Relaxed crystal structures

Ag4Cd3Sn2Se9 (P1), no spin, relaxed in r2SCAN+rVV10:
{"group": "P1", "cell": {"a": 7.422, "b": 7.432, "c": 10.446, "alpha": 89.87, "beta": 90.08, "gamma": 120.04}, "sites": [["Ag", "1a", 0, 0, 0], ["Ag", "1a", 0.0358, 0.6722, 0.3071], ["Ag", "1a", 0.0286, 0.342, 0.6619], ["Ag", "1a", 0.3437, 0.6526, -0.0022], ["Cd", "1a", 0.354, 0.352, 0.3406], ["Cd", "1a", 0.6994, 0.6894, 0.6455], ["Cd", "1a", 0.7099, 0.0176, 0.3359], ["Sn", "1a", 0.3501, 0.9961, 0.6602], ["Sn", "1a", 0.6741, 0.331, 0.0088], ["Se", "1a", 0.0259, 0.3534, 0.4147], ["Se", "1a", 0.0359, 0.0085, 0.7461], ["Se", "1a", 0.3656, 0.6828, 0.7444], ["Se", "1a", 0.358, 1.0064, 0.4156], ["Se", "1a", 0.3446, 0.3244, 0.0823], ["Se", "1a", 0.6808, 0.3327, 0.7512], ["Se", "1a", 0.6689, 0.0004, 0.079], ["Se", "1a", 0.7068, 0.6768, 0.4], ["Se", "1a", 1.0067, 0.6609, 0.0589]]}
